Relaxed structures: Ba0.5Ca0.5HfO3/SrSnO3 on SrZrO3(001)

Each layer is strained to the substrate's lattice, and an alloy is one ordered cell. In a superlattice, the layers' middles were held while the interfaces relaxed.

Bulk Ba0.5Ca0.5HfO3, strained in its (001) plane, started from a⁻a⁻c⁺ tilts (Ba0.5Ca0.5HfO3), relaxed in r2SCAN:
{"group": "Cmcm", "cell": {"a": 8.219, "b": 8.219, "c": 8.192}, "sites": [["Ba", "4c", 0, 0.0092, 0.75], ["Ca", "4c", 0, 0.485, 0.25], ["Hf", "8d", 0.25, 0.25, 0], ["O", "8e", 0.2194, 0, 0], ["O", "8f", 0, 0.2892, 0.5475], ["O", "8g", 0.2006, 0.266, 0.25]]}

Bulk Ba0.5Ca0.5HfO3, strained in its (001) plane, started from a⁻a⁻c⁻ tilts (Ba0.5Ca0.5HfO3), relaxed in r2SCAN:
{"group": "P2/c", "cell": {"a": 5.812, "b": 5.812, "c": 8.162, "beta": 90.0}, "sites": [["Ba", "2f", 0.5, 0.4962, 0.75], ["Ca", "2e", 0, 0.0119, 0.75], ["Hf", "2c", 0, 0.5, 0], ["Hf", "2d", 0.5, 0, 0], ["O", "2e", 0, 0.4107, 0.25], ["O", "2f", 0.5, 0.0592, 0.25], ["O", "4g", 0.2433, 0.2441, 0.5404], ["O", "4g", 0.2439, 0.2447, 0.9597]]}

Bulk SrSnO3, strained in its (001) plane, started from a⁻a⁻c⁻ tilts (SrSnO3), relaxed in r2SCAN:
{"group": "Imma", "cell": {"a": 5.812, "b": 7.988, "c": 5.812}, "sites": [["O", "4e", 0, 0.25, 0.5746], ["O", "8g", 0.25, 0.0397, 0.25], ["Sn", "4b", 0, 0, 0.5], ["Sr", "4e", 0, 0.25, 0.0072]]}

A superlattice of the two layers (5 Ba, 6 Ca, 11 Hf, 72 O, 13 Sn and 13 Sr atoms), relaxed in r2SCAN:
120
Lattice="5.812 0 0 0 5.812 0 0 0 48.5229" pbc="T T T"
Hf 0.024 0.002 0.015
Sn 2.932 2.901 0.026
O 4.278 1.347 0.168
O 4.588 4.144 0.391
O 2.461 2.805 2.043
Ba 2.937 5.737 2.017
O 0.249 0.284 2.065
Ca 0.001 2.731 2.084
O 4.581 4.115 3.723
O 4.179 1.276 4.016
Hf 2.884 2.905 4.093
Hf 5.805 5.785 4.098
O 1.637 4.544 4.165
O 1.208 1.682 4.47
Ba 2.856 0.062 6.142
Ca 5.727 2.999 6.144
O 3.292 3.071 6.138
O 5.594 5.441 6.15
O 1.225 1.681 7.804
Hf 0 0 8.192
O 4.181 1.275 8.193
Hf 2.906 2.906 8.192
O 1.631 4.537 8.192
O 4.587 4.131 8.581
O 0.194 0.38 10.241
O 2.525 2.713 10.241
Ca 0.087 2.819 10.241
Ba 2.96 5.758 10.241
O 4.587 4.131 11.9
Hf 0 0 12.289
O 4.181 1.275 12.288
Hf 2.906 2.906 12.289
O 1.631 4.537 12.289
O 1.225 1.681 12.677
Ba 2.852 0.054 14.337
Ca 5.725 2.993 14.337
O 3.287 3.099 14.337
O 5.618 5.432 14.337
O 1.218 1.683 16.012
O 4.182 1.277 16.436
Hf 2.895 2.905 16.394
O 1.634 4.54 16.354
Hf 5.811 5.796 16.394
O 4.585 4.126 16.771
O 0.238 0.332 18.445
Ca 0.058 2.776 18.41
O 2.492 2.788 18.454
Ba 2.953 5.735 18.462
O 4.65 4.093 20.097
O 4.157 1.233 20.404
Hf 0.015 0.025 20.509
Hf 2.947 2.912 20.506
O 1.685 4.57 20.715
O 1.255 1.677 20.877
Sr 2.89 0.156 22.543
O 3.417 2.928 22.522
Ca 0.055 3.119 22.5
O 5.421 5.549 22.51
O 1.227 1.664 24.109
O 1.608 4.512 24.203
Sn 2.911 2.91 24.495
Sn 5.801 5.802 24.497
O 4.147 1.248 24.765
O 4.519 4.193 24.87
O 0.427 0.126 26.497
Sr 5.78 2.746 26.499
O 2.482 2.957 26.503
Sr 2.947 5.642 26.522
O 4.202 1.289 28.221
O 4.524 4.196 28.213
Sn 2.908 2.896 28.51
Sn 0.005 5.81 28.509
O 1.298 1.604 28.824
O 1.619 4.514 28.793
Sr 2.875 0.144 30.52
O 3.32 2.822 30.518
Sr 0.033 3.054 30.519
O 5.402 5.717 30.518
O 1.295 1.609 32.231
O 1.611 4.515 32.231
Sn 0 0 32.527
Sn 2.906 2.906 32.527
O 4.201 1.297 32.823
O 4.517 4.203 32.823
O 0.417 0.088 34.526
Sr 5.78 2.757 34.526
O 2.489 2.994 34.526
Sr 2.938 5.663 34.526
O 4.201 1.297 36.23
O 4.517 4.203 36.23
Sn 0 0 36.526
Sn 2.906 2.906 36.526
O 1.295 1.609 36.822
O 1.611 4.515 36.822
Sr 2.874 0.149 38.525
O 3.323 2.818 38.525
Sr 0.032 3.055 38.525
O 5.395 5.724 38.525
O 1.295 1.607 40.223
O 1.614 4.515 40.236
Sn 2.907 2.902 40.526
Sn 0.001 5.81 40.524
O 4.201 1.293 40.82
O 4.52 4.199 40.822
O 0.418 0.101 42.524
Sr 5.782 2.75 42.524
O 2.489 2.971 42.526
Sr 2.939 5.661 42.525
O 4.513 4.2 44.198
O 4.199 1.287 44.265
Sn 2.909 2.905 44.528
Sn 0.001 5.794 44.521
O 1.306 1.593 44.841
O 1.611 4.506 44.804
Sr 2.892 0.134 46.492
O 3.327 2.906 46.526
O 5.438 5.674 46.521
Sr 0.04 3.014 46.551
O 1.378 1.553 48.219
O 1.634 4.493 48.317
